Relaxed surfaces of PbHfS3 (Pnma)

Miller indices refer to the conventional cell with roughly a = 9.1 Å, b = 3.8 Å, c = 14.0 Å. A slab's termination, or an adsorbate's site, needn't be the most stable one. Unless it was free, the lattice is the bulk crystal's, which may come from another functional.

A (001) slab (4 Hf, 4 Pb and 12 S atoms), relaxed in r2SCAN:
20
Lattice="3.7651 0 0 0 9.1804 0 0 0 28.0187" pbc="T T F"
S 2.824 6.59 7.478
Pb 0.941 4.838 8.329
S 0.941 0.162 8.974
Hf 2.824 7.746 9.659
S 2.824 3.01 10.408
S 0.941 6.257 10.622
Hf 0.941 1.471 11.183
S 2.824 9.057 11.923
Pb 2.824 4.334 12.996
S 0.941 2.437 13.504
S 0.941 7.027 14.514
Pb 2.824 8.924 15.023
S 2.824 4.467 16.095
Hf 0.941 6.062 16.836
S 0.941 1.666 17.397
S 2.824 7.6 17.611
Hf 2.824 3.155 18.36
S 0.941 4.752 19.045
Pb 0.941 0.248 19.69
S 2.824 2 20.54

A (103) slab (12 Hf, 12 Pb and 36 S atoms), relaxed in r2SCAN with the first 36 atoms held:
60
Lattice="3.7651 0 0 0 30.92 0 0 0 31.6532" pbc="T T F"
Pb 0.941 10.467 11.842
S 2.824 7.335 12.033
S 2.824 2.735 12.909
S 2.824 30.169 12.91
Hf 0.941 1.03 12.955
S 0.941 14.883 13
S 2.824 18.081 13.131
S 2.824 11.894 13.197
S 0.941 21.016 14.349
S 0.941 27.203 14.283
Hf 2.824 7.147 14.525
S 2.824 24.214 14.481
S 0.941 5.442 14.571
S 0.941 8.929 14.57
S 0.941 0.842 15.447
Pb 2.824 28.63 15.638
Pb 2.824 2.777 15.807
Pb 0.941 13.577 15.846
Hf 2.824 21.979 15.756
Hf 0.941 25.296 15.897
Pb 0.941 18.644 16.015
S 2.824 15.512 16.206
S 2.824 7.426 17.083
Hf 0.941 9.207 17.128
S 2.824 10.912 17.082
S 0.941 23.06 17.173
S 2.824 26.258 17.304
S 2.824 20.071 17.37
S 0.941 4.46 18.456
S 0.941 29.193 18.522
S 2.824 1.471 18.654
S 0.941 13.62 18.744
Hf 2.824 15.324 18.698
S 0.941 17.106 18.743
S 0.941 9.02 19.62
Pb 2.824 5.887 19.811
Pb 0.941 28.232 7.759
S 2.824 30.098 7.806
S 0.941 12.754 10.198
S 0.941 19.133 10.189
S 2.824 16.026 10.271
S 0.941 0.847 10.396
S 0.941 28.27 10.422
Hf 2.824 30.012 10.354
Hf 2.824 13.837 11.525
Hf 0.941 17.144 11.628
Pb 2.824 20.37 11.73
Pb 0.941 5.33 11.876
Pb 2.824 11.025 19.777
Pb 0.941 26.905 19.923
Hf 2.824 30.131 20.025
Hf 0.941 2.517 20.128
S 2.824 19.005 21.231
S 2.824 15.507 21.257
Hf 0.941 17.262 21.299
S 0.941 0.328 21.382
S 2.824 3.601 21.455
S 2.824 28.141 21.464
S 0.941 17.176 23.847
Pb 2.824 19.042 23.894
